Relaxed structures: Pm-3m LaMg(100) on P63/mmc AuSn(10-10)

6 cells of LaMg(100) on 4 of AuSn(10-10), with [011] along [0001]; the film is strained by +3.1% and −0.4% in the plane and −2.2% along its normal. The learned potential PET-MAD placed the film on the substrate, for up to three pairs of terminations. DFT then relaxed up to 6 Å on each side of the interface, with the rest of the substrate held and the rest of the film rigid, and the same atoms of each slab alone.

The interface (32 Au, 18 La, 18 Mg and 32 Sn atoms), relaxed in r2SCAN+rVV10:
100
Lattice="0 5.5855 0 -17.3372 0 0 0 0 38.4" pbc="T T F"
Sn -17.318 1.395 6.791
Sn -12.983 1.395 6.791
Sn -8.649 1.395 6.791
Sn -4.315 1.395 6.791
Au -15.15 2.8 7.933
Au -10.816 2.8 7.933
Au -6.482 2.8 7.933
Au -2.148 2.8 7.933
Au -15.153 5.575 7.941
Au -10.818 5.575 7.941
Au -6.484 5.575 7.941
Au -2.15 5.575 7.941
Sn -17.319 4.188 9.047
Sn -12.985 4.188 9.047
Sn -8.65 4.188 9.047
Sn -4.316 4.188 9.047
Sn -15.17 1.397 10.429
Sn -10.835 1.397 10.429
Sn -6.501 1.397 10.429
Sn -2.167 1.397 10.429
Au -13.003 0 11.588
Au -8.669 0 11.588
Au -4.334 0 11.588
Au 0 0 11.588
Au -13.003 2.793 11.588
Au -8.669 2.793 11.588
Au -4.334 2.793 11.588
Au 0 2.793 11.588
Sn -15.17 4.189 12.839
Sn -10.836 4.189 12.839
Sn -6.501 4.189 12.839
Sn -2.167 4.189 12.839
Sn -13.003 1.396 14.09
Sn -8.669 1.396 14.09
Sn -4.334 1.396 14.09
Sn 0 1.396 14.09
Au -10.837 2.805 15.188
Au -10.835 5.562 15.196
Au -15.151 2.777 15.295
Au -6.521 2.777 15.293
Au -2.166 2.768 15.256
Au -15.196 5.58 15.43
Au -6.476 5.579 15.431
Au -2.167 5.582 15.524
Sn -12.982 4.171 16.548
Sn -8.691 4.171 16.548
Sn -17.332 4.113 16.562
Sn -4.339 4.111 16.558
Sn -10.838 1.383 17.502
Sn -15.247 1.29 17.971
Sn -6.425 1.284 17.972
Sn -2.169 1.323 18.042
Au -12.921 2.575 18.879
Au -8.751 2.569 18.875
Au -17.333 2.896 18.985
Au -4.343 2.897 18.983
Au -12.505 5.339 19.109
Au -9.181 5.329 19.112
Sn -2.171 4.383 19.907
Sn -14.815 4.16 20.033
Sn -6.857 4.16 20.021
Sn -10.834 1.417 20.6
Au -16.727 0.848 20.791
Au -4.946 0.851 20.791
La -13.926 1.296 21.744
La -7.75 1.293 21.74
La -2.169 1.427 21.79
La -10.864 4.162 21.795
La -17 3.78 22.191
La -4.685 3.78 22.191
Mg -10.834 1.297 23.787
Mg -7.869 4.057 23.848
Mg -13.834 4.06 23.853
Mg -16.643 1.019 24.005
Mg -5.035 1.02 24.003
Mg -2.176 4.125 24.25
La -13.701 1.231 25.78
La -7.978 1.23 25.78
La -10.846 4.047 25.778
La -2.174 1.261 25.87
La -16.555 3.921 25.941
La -5.134 3.921 25.938
Mg -16.622 1.198 27.794
Mg -10.843 1.198 27.794
Mg -5.064 1.198 27.794
Mg -13.733 3.991 27.794
Mg -7.954 3.991 27.794
Mg -2.175 3.991 27.794
La -13.733 1.196 29.733
La -7.954 1.196 29.733
La -2.175 1.196 29.733
La -16.623 3.989 29.733
La -10.844 3.989 29.733
La -5.065 3.989 29.733
Mg -16.618 1.194 31.663
Mg -10.839 1.194 31.663
Mg -5.06 1.194 31.663
Mg -13.728 3.987 31.663
Mg -7.949 3.987 31.663
Mg -2.17 3.987 31.663

The strained slab of Pm-3m LaMg(100) alone (18 La and 18 Mg atoms), relaxed in r2SCAN+rVV10:
36
Lattice="0 5.5855 0 -17.3372 0 0 0 0 23.04" pbc="T T F"
La -13.738 1.222 6.789
La -7.959 1.222 6.789
La -2.18 1.222 6.789
La -16.628 4.014 6.789
La -10.849 4.014 6.789
La -5.07 4.014 6.789
Mg -16.627 1.224 8.59
Mg -10.848 1.224 8.59
Mg -5.069 1.224 8.59
Mg -13.738 4.017 8.59
Mg -7.958 4.017 8.59
Mg -2.179 4.017 8.59
La -13.74 1.227 10.478
La -7.961 1.227 10.478
La -2.182 1.227 10.478
La -16.63 4.019 10.478
La -10.851 4.019 10.478
La -5.072 4.019 10.478
Mg -16.628 1.228 12.382
Mg -10.849 1.228 12.382
Mg -5.069 1.228 12.382
Mg -13.738 4.021 12.382
Mg -7.959 4.021 12.382
Mg -2.18 4.021 12.382
La -13.739 1.226 14.322
La -7.959 1.226 14.322
La -2.18 1.226 14.322
La -16.628 4.019 14.322
La -10.849 4.019 14.322
La -5.07 4.019 14.322
Mg -16.623 1.223 16.251
Mg -10.844 1.223 16.251
Mg -5.065 1.223 16.251
Mg -13.733 4.016 16.251
Mg -7.954 4.016 16.251
Mg -2.175 4.016 16.251

The interface (32 Au, 18 La, 18 Mg and 32 Sn atoms), relaxed in r2SCAN+rVV10:
100
Lattice="0 5.5855 0 -17.3372 0 0 0 0 38.4" pbc="T T F"
Sn -17.318 1.395 7.218
Sn -12.983 1.395 7.218
Sn -8.649 1.395 7.218
Sn -4.315 1.395 7.218
Au -15.15 2.8 8.36
Au -10.816 2.8 8.36
Au -6.482 2.8 8.36
Au -2.148 2.8 8.36
Au -15.153 5.575 8.368
Au -10.818 5.575 8.368
Au -6.484 5.575 8.368
Au -2.15 5.575 8.368
Sn -17.319 4.188 9.474
Sn -12.985 4.188 9.474
Sn -8.65 4.188 9.474
Sn -4.316 4.188 9.474
Sn -15.17 1.397 10.857
Sn -10.835 1.397 10.857
Sn -6.501 1.397 10.857
Sn -2.167 1.397 10.857
Au -13.003 0 12.015
Au -8.669 0 12.015
Au -4.334 0 12.015
Au 0 0 12.015
Au -13.003 2.793 12.015
Au -8.669 2.793 12.015
Au -4.334 2.793 12.015
Au 0 2.793 12.015
Sn -15.17 4.189 13.266
Sn -10.836 4.189 13.266
Sn -6.501 4.189 13.266
Sn -2.167 4.189 13.266
Sn -13.003 1.396 14.517
Sn -8.669 1.396 14.517
Sn -4.334 1.396 14.517
Sn 0 1.396 14.517
Au -10.838 0.043 15.714
Au -2.169 2.748 15.718
Au -6.42 0.002 15.758
Au -15.088 2.79 15.759
Au -10.833 2.836 15.828
Au -6.584 2.793 15.758
Au -2.165 5.542 15.825
Au -15.252 5.584 15.758
Sn -17.329 3.97 16.966
Sn -4.344 3.975 16.966
Sn -13.013 4.403 16.968
Sn -8.661 4.408 16.967
Sn -10.85 1.29 18.283
Sn -15.177 1.391 18.271
Sn -6.501 1.401 18.27
Sn -2.177 1.496 18.287
Au -8.663 2.848 19.168
Au -13.026 2.854 19.176
Au -17.33 5.519 19.173
Au -4.357 5.516 19.178
Au -12.896 0.099 20.016
Au -8.804 0.094 19.994
Au -4.229 2.684 20.022
Au -0.132 2.684 20.013
Sn -15.181 4.18 20.63
Sn -6.517 4.194 20.628
Sn -10.841 3.651 20.808
Sn -2.174 4.714 20.808
Mg -16.859 0.584 21.773
Mg -4.824 0.578 21.779
Mg -10.842 0.67 21.81
Mg -2.177 2.112 21.82
Mg -13.494 2.2 21.776
Mg -8.181 2.187 21.762
La -16.616 3.078 23.605
La -5.076 3.075 23.602
La -13.739 5.288 23.602
La -7.952 5.283 23.604
La -10.837 2.931 24.032
La -2.174 5.43 24.035
Mg -10.845 0.117 25.723
Mg -16.543 0.166 25.66
Mg -5.142 0.165 25.658
Mg -13.808 2.612 25.658
Mg -7.875 2.61 25.663
Mg -2.178 2.657 25.722
La -16.622 2.784 27.635
La -10.843 2.784 27.635
La -5.064 2.784 27.635
La -13.732 5.577 27.635
La -7.953 5.577 27.635
La -2.174 5.577 27.635
Mg -13.729 2.783 29.523
Mg -7.95 2.783 29.523
Mg -2.171 2.783 29.523
Mg -16.619 5.575 29.523
Mg -10.84 5.575 29.523
Mg -5.06 5.575 29.523
La -16.619 2.78 31.323
La -10.84 2.78 31.323
La -5.061 2.78 31.323
La -13.73 5.573 31.323
La -7.95 5.573 31.323
La -2.171 5.573 31.323

The strained slab of Pm-3m LaMg(100) alone (18 La and 18 Mg atoms), relaxed in r2SCAN+rVV10:
36
Lattice="0 5.5855 0 -17.3372 0 0 0 0 23.04" pbc="T T F"
Mg -13.705 2.783 6.657
Mg -7.939 2.783 6.659
Mg -2.149 2.783 6.66
Mg -16.653 5.577 6.658
Mg -10.861 5.577 6.661
Mg -5.081 5.577 6.658
La -16.613 2.784 8.69
La -10.836 2.784 8.692
La -5.057 2.784 8.69
La -13.741 5.576 8.69
La -7.959 5.576 8.691
La -2.182 5.577 8.692
Mg -13.726 2.783 10.633
Mg -7.948 2.783 10.633
Mg -2.167 2.783 10.632
Mg -16.628 5.577 10.632
Mg -10.849 5.577 10.632
Mg -5.07 5.578 10.633
La -16.622 2.784 12.565
La -10.843 2.784 12.565
La -5.064 2.784 12.565
La -13.733 5.577 12.565
La -7.954 5.577 12.565
La -2.175 5.577 12.565
Mg -13.729 2.782 14.452
Mg -7.95 2.782 14.452
Mg -2.171 2.782 14.452
Mg -16.619 5.575 14.452
Mg -10.84 5.575 14.452
Mg -5.061 5.575 14.452
La -16.619 2.78 16.252
La -10.84 2.78 16.252
La -5.061 2.78 16.252
La -13.73 5.573 16.252
La -7.951 5.573 16.252
La -2.172 5.573 16.252
